Relaxed structures: Imma Zn2SnO4(101) [spinel (111)] on I41/amd TbVO4(110)

2 cells of Zn2SnO4(101) on 2 of TbVO4(110), with [1-1-1] along [1-1-1]; the film is strained by +0.9% and −4.2% in the plane and +1.4% along its normal. The learned potential PET-MAD placed the film on the substrate, for up to three pairs of terminations. DFT then relaxed up to 6 Å on each side of the interface, with the rest of the substrate held and the rest of the film rigid, and the same atoms of each slab alone.

The interface (144 O, 20 Sn, 16 Tb, 16 V and 40 Zn atoms), relaxed in r2SCAN+rVV10:
236
Lattice="5.9414 0 0 0.7236 10.676 0 0 0 57.6" pbc="T T F"
O 4.623 1.217 6.548
O 4.66 4.12 6.541
O 2.014 6.555 6.548
O 2.051 9.458 6.541
V 4.636 2.67 7.411
V 2.027 8.008 7.411
Tb 2.968 0.001 7.641
Tb 6.301 5.339 7.641
O 3.202 2.3 8.361
O 6.064 3.04 8.371
O 0.593 7.638 8.361
O 3.455 8.378 8.371
O 1.379 0.423 9.124
O 1.947 4.92 9.129
O 4.712 5.761 9.124
O 5.28 10.258 9.129
V 0 0.001 10.04
Tb 1.666 2.67 9.987
V 3.332 5.339 10.04
Tb 4.999 8.008 9.987
O 5.744 1.411 10.961
O 3.534 3.924 10.955
O 3.135 6.749 10.961
O 0.925 9.262 10.955
O 2.774 1.417 11.599
O 0.56 3.92 11.602
O 6.106 6.755 11.599
O 3.893 9.258 11.602
V 2.971 0 12.53
Tb 4.637 2.669 12.53
V 0.362 5.338 12.53
Tb 2.028 8.007 12.53
O 4.338 0.435 13.459
O 4.936 4.903 13.459
O 1.729 5.773 13.459
O 2.327 10.241 13.459
O 0.299 2.234 14.121
O 3.034 3.104 14.121
O 3.631 7.572 14.121
O 6.366 8.442 14.121
Tb 0 0 15.05
V 1.666 2.669 15.05
Tb 3.333 5.338 15.05
V 4.999 8.007 15.05
O 1.876 1.249 15.979
O 1.457 4.089 15.979
O 5.208 6.587 15.979
O 4.789 9.427 15.979
O 4.846 1.249 16.64
O 4.428 4.089 16.64
O 2.237 6.587 16.64
O 1.819 9.427 16.64
Tb 2.971 0 17.57
V 4.637 2.669 17.57
Tb 0.362 5.338 17.57
V 2.028 8.007 17.57
O 3.27 2.234 18.499
O 6.004 3.104 18.499
O 0.661 7.572 18.499
O 3.395 8.442 18.499
O 1.367 0.435 19.161
O 1.965 4.903 19.161
O 4.7 5.773 19.161
O 5.298 10.241 19.161
V 0 0 20.09
Tb 1.666 2.669 20.09
V 3.333 5.338 20.09
Tb 4.999 8.007 20.09
O 5.746 1.421 21.011
O 3.539 3.915 20.998
O 3.126 6.751 21.014
O 0.935 9.259 21.006
O 2.776 1.4 21.7
O 6.075 6.757 21.732
O 3.932 9.252 21.716
O 0.58 3.922 21.759
Tb 4.636 2.675 22.57
Tb 2.029 8.002 22.608
V 3.715 10.666 22.645
V 6.288 5.353 22.687
O 2.322 10.241 23.542
O 4.345 0.416 23.591
O 4.931 4.928 23.63
O 1.707 5.793 23.613
O 3.017 3.244 24.038
O 6.081 2.168 24.237
O 3.556 7.555 24.222
O 6.465 8.489 24.226
V 1.637 2.717 24.876
V 5.012 8.014 25.047
Tb 0.791 10.608 25.192
Tb 3.323 5.448 25.29
O 2.021 1.25 25.694
O 1.447 4.053 25.878
O 5.168 6.621 25.923
O 4.807 9.49 25.907
Zn 3.395 1.716 26.901
Zn 0.425 3.747 27.625
Zn 3.757 9.093 27.639
O 4.752 2.71 27.766
O 2.207 8.079 27.85
O 3.649 5.331 27.884
O 0.32 0.089 27.981
O 3.291 0.248 28.131
O 1.997 2.679 28.113
O 0.697 5.521 28.064
O 5.277 8.115 28.177
Zn 2.197 6.363 29.036
Sn 5.164 6.329 29.077
Sn 0.895 8.964 29.094
Sn 1.766 0.971 29.249
Sn 3.468 3.683 29.161
Zn 4.787 0.926 29.334
O 4.985 4.541 30.239
O 3.313 1.93 30.327
O 3.715 7.033 30.324
O 0.734 7.24 30.291
O 2.392 9.881 30.302
O 0.342 1.771 30.402
O 2.184 4.609 30.387
O 5.558 9.907 30.414
Zn 0.62 3.64 31.021
Zn 3.985 8.866 30.99
Zn 3.609 5.439 31.639
Zn 0.299 0.023 31.692
Zn 3.28 1.931 32.337
Zn 0.673 7.255 32.267
O 1.715 0.908 32.958
O 4.854 0.936 33.005
O 0.576 3.606 32.998
O 3.501 3.767 32.959
O 5.048 6.246 32.958
O 2.245 6.274 33.005
O 3.909 8.944 32.998
O 0.892 9.105 32.959
Sn 0.391 1.867 34.155
Sn 2.058 4.536 34.155
Zn 5.029 4.537 34.153
Sn 3.723 7.205 34.155
Zn 2.42 9.875 34.153
Sn 5.391 9.874 34.155
O 0.207 0.128 35.312
O 1.868 2.798 35.306
O 5.007 2.827 35.348
O 0.613 5.306 35.347
O 3.539 5.466 35.312
O 5.2 8.136 35.306
O 2.398 8.165 35.348
O 3.946 10.644 35.347
Zn 3.452 1.812 35.987
Zn 0.843 7.15 35.987
Zn 0.466 3.676 36.651
Zn 3.798 9.014 36.651
Zn 0.093 0.198 37.315
Zn 3.426 5.536 37.315
O 3.34 1.881 37.991
O 0.324 2.042 37.952
O 1.87 4.521 37.952
O 5.008 4.548 37.998
O 0.731 7.219 37.991
O 3.656 7.38 37.952
O 2.399 9.886 37.998
O 5.202 9.859 37.952
Sn 3.154 0.141 39.148
Zn 1.851 2.812 39.146
Sn 4.822 2.81 39.148
Sn 0.545 5.479 39.148
Sn 2.213 8.148 39.148
Zn 5.183 8.149 39.146
O 1.829 1.102 40.342
O 4.632 1.073 40.3
O 3.377 3.581 40.341
O 0.361 3.741 40.305
O 2.023 6.411 40.3
O 5.162 6.44 40.342
O 0.768 8.919 40.341
O 3.694 9.079 40.305
Zn 0.274 0.086 40.981
Zn 3.607 5.424 40.981
Zn 3.23 1.95 41.644
Zn 0.621 7.288 41.644
Zn 6.19 3.811 42.309
Zn 3.581 9.149 42.309
O 3.087 0.316 42.946
O 4.633 2.795 42.945
O 0.478 5.654 42.946
O 2.025 8.133 42.945
O 0.162 0.155 42.985
O 1.831 2.823 42.991
O 3.495 5.494 42.985
O 5.163 8.161 42.991
Sn 1.644 1.085 44.142
Zn 4.614 1.086 44.14
Sn 3.309 3.754 44.141
Zn 2.005 6.424 44.14
Sn 4.976 6.423 44.142
Sn 0.7 9.092 44.141
O 0.199 1.856 45.334
O 3.125 2.015 45.299
O 1.984 4.715 45.335
O 4.786 4.686 45.293
O 3.531 7.194 45.334
O 0.516 7.354 45.299
O 2.177 10.024 45.293
O 5.317 10.053 45.335
Zn 0.429 3.699 45.974
Zn 3.761 9.037 45.974
Zn 5.829 0.312 46.595
Zn 3.434 5.542 46.692
Zn 3.13 2.103 47.301
Zn 6.399 7.268 47.279
O 1.516 1.078 47.77
O 6.49 9.163 47.81
O 3.35 3.898 47.927
O 4.845 6.365 47.942
O 0.437 3.703 47.975
O 2.069 6.438 48.023
O 4.635 1.02 48.129
O 3.777 9.051 48.063
Zn 2.163 9.931 48.405
Sn 0.309 1.992 49.175
Sn 1.912 4.623 49.201
Zn 4.882 4.591 49.291
Sn 3.577 7.251 49.25
Sn 5.279 9.947 49.288
O 0.356 0.088 50.1
O 1.819 2.836 50.223
O 3.397 5.538 50.249
O 0.452 5.361 50.319
O 5.025 8.239 50.338
O 4.98 2.888 50.38
O 2.172 8.173 50.438
Zn 0.613 7.145 50.582
Zn 3.413 2.023 50.652
O 3.414 0.144 50.759
Zn 2.573 9.881 51.001

The strained slab of Imma Zn2SnO4(101) [spinel (111)] alone (80 O, 20 Sn and 40 Zn atoms), relaxed in r2SCAN+rVV10:
140
Lattice="5.9414 0 0 0.7236 10.676 0 0 0 38.4" pbc="T T F"
Zn 4.537 1.06 7.329
O 2.966 0.164 7.677
Zn 3.62 8.955 7.736
Zn 0.448 3.827 7.788
O 4.824 2.798 7.886
O 1.98 2.745 8.031
O 0.635 5.613 8.012
O 2.05 8.084 7.962
O 3.64 5.442 8.086
O 5.221 8.144 8.129
O 0.072 0.197 8.219
Zn 2.153 6.378 9.038
Sn 1.77 1.033 9.083
Sn 3.445 3.722 9.097
Sn 5.123 6.35 9.137
Sn 0.789 8.99 9.163
Zn 4.839 1.035 9.93
O 2.403 9.952 10.235
O 3.253 1.942 10.3
O 4.973 4.534 10.306
O 0.674 7.267 10.34
O 2.18 4.612 10.406
O 3.694 7.078 10.41
O 0.526 1.8 10.516
O 5.513 9.892 10.542
Zn 0.627 3.699 11.073
Zn 3.909 8.871 11.058
Zn 3.606 5.435 11.653
Zn 1.197 10.655 11.752
Zn 0.673 7.246 12.315
Zn 3.266 1.956 12.398
O 1.727 0.915 13.008
O 0.588 3.613 13.048
O 3.513 3.774 13.009
O 5.06 6.253 13.008
O 3.921 8.951 13.048
O 0.904 9.112 13.009
O 4.866 0.943 13.054
O 2.257 6.281 13.054
Sn 0.403 1.874 14.204
Sn 2.07 4.543 14.205
Zn 5.041 4.544 14.203
Sn 3.735 7.212 14.204
Zn 2.432 9.882 14.203
Sn 5.403 9.881 14.205
O 0.219 0.135 15.361
O 1.88 2.805 15.356
O 5.019 2.834 15.398
O 0.625 5.313 15.397
O 3.551 5.473 15.361
O 5.213 8.143 15.356
O 2.41 8.172 15.398
O 3.958 10.651 15.397
Zn 3.464 1.819 16.037
Zn 0.855 7.157 16.037
Zn 0.478 3.683 16.701
Zn 3.811 9.021 16.701
Zn 0.106 0.205 17.365
Zn 3.438 5.543 17.365
O 3.352 1.888 18.041
O 0.336 2.049 18.002
O 1.882 4.528 18.001
O 5.02 4.556 18.048
O 0.743 7.226 18.041
O 3.668 7.387 18.002
O 2.411 9.893 18.048
O 5.215 9.866 18.001
Sn 3.167 0.148 19.198
Zn 1.863 2.819 19.196
Sn 4.834 2.817 19.198
Sn 0.557 5.486 19.198
Sn 2.225 8.155 19.198
Zn 5.195 8.156 19.196
O 4.644 1.08 20.349
O 2.035 6.418 20.349
O 1.842 1.109 20.392
O 3.389 3.588 20.39
O 0.373 3.748 20.355
O 5.174 6.447 20.392
O 0.78 8.926 20.39
O 3.706 9.086 20.355
Zn 0.286 0.093 21.03
Zn 3.619 5.431 21.03
Zn 3.242 1.957 21.694
Zn 0.633 7.295 21.694
Zn 0.26 3.818 22.358
Zn 3.593 9.156 22.358
O 0.174 0.163 23.035
O 3.099 0.323 22.995
O 1.843 2.83 23.041
O 4.646 2.802 22.995
O 3.507 5.5 23.035
O 0.49 5.661 22.995
O 2.037 8.14 22.995
O 5.175 8.168 23.041
Sn 1.656 1.092 24.191
Zn 4.626 1.093 24.189
Sn 3.321 3.761 24.191
Zn 2.017 6.431 24.189
Sn 4.989 6.43 24.191
Sn 0.712 9.099 24.191
O 3.137 2.022 25.348
O 4.798 4.693 25.343
O 0.528 7.361 25.348
O 2.189 10.031 25.343
O 0.211 1.863 25.384
O 1.996 4.721 25.385
O 3.544 7.201 25.384
O 5.329 10.06 25.385
Zn 0.441 3.706 26.024
Zn 3.773 9.044 26.024
Zn 5.841 0.319 26.645
Zn 3.446 5.549 26.741
Zn 6.411 7.275 27.328
Zn 3.142 2.11 27.35
O 1.528 1.085 27.82
O 6.503 9.17 27.859
O 0.449 3.71 28.025
O 3.362 3.905 27.976
O 4.857 6.372 27.992
O 2.081 6.445 28.073
O 3.789 9.058 28.113
O 4.647 1.027 28.179
Zn 2.175 9.938 28.455
Sn 0.321 1.999 29.224
Sn 1.924 4.63 29.25
Zn 4.894 4.598 29.341
Sn 3.589 7.258 29.3
Sn 5.291 9.954 29.338
O 0.368 0.096 30.15
O 1.831 2.843 30.273
O 3.409 5.545 30.299
O 4.992 2.895 30.429
O 0.464 5.368 30.369
O 5.037 8.246 30.387
O 2.184 8.18 30.487
Zn 0.625 7.152 30.631
Zn 3.425 2.03 30.702
O 3.426 0.151 30.808
Zn 2.585 9.888 31.05
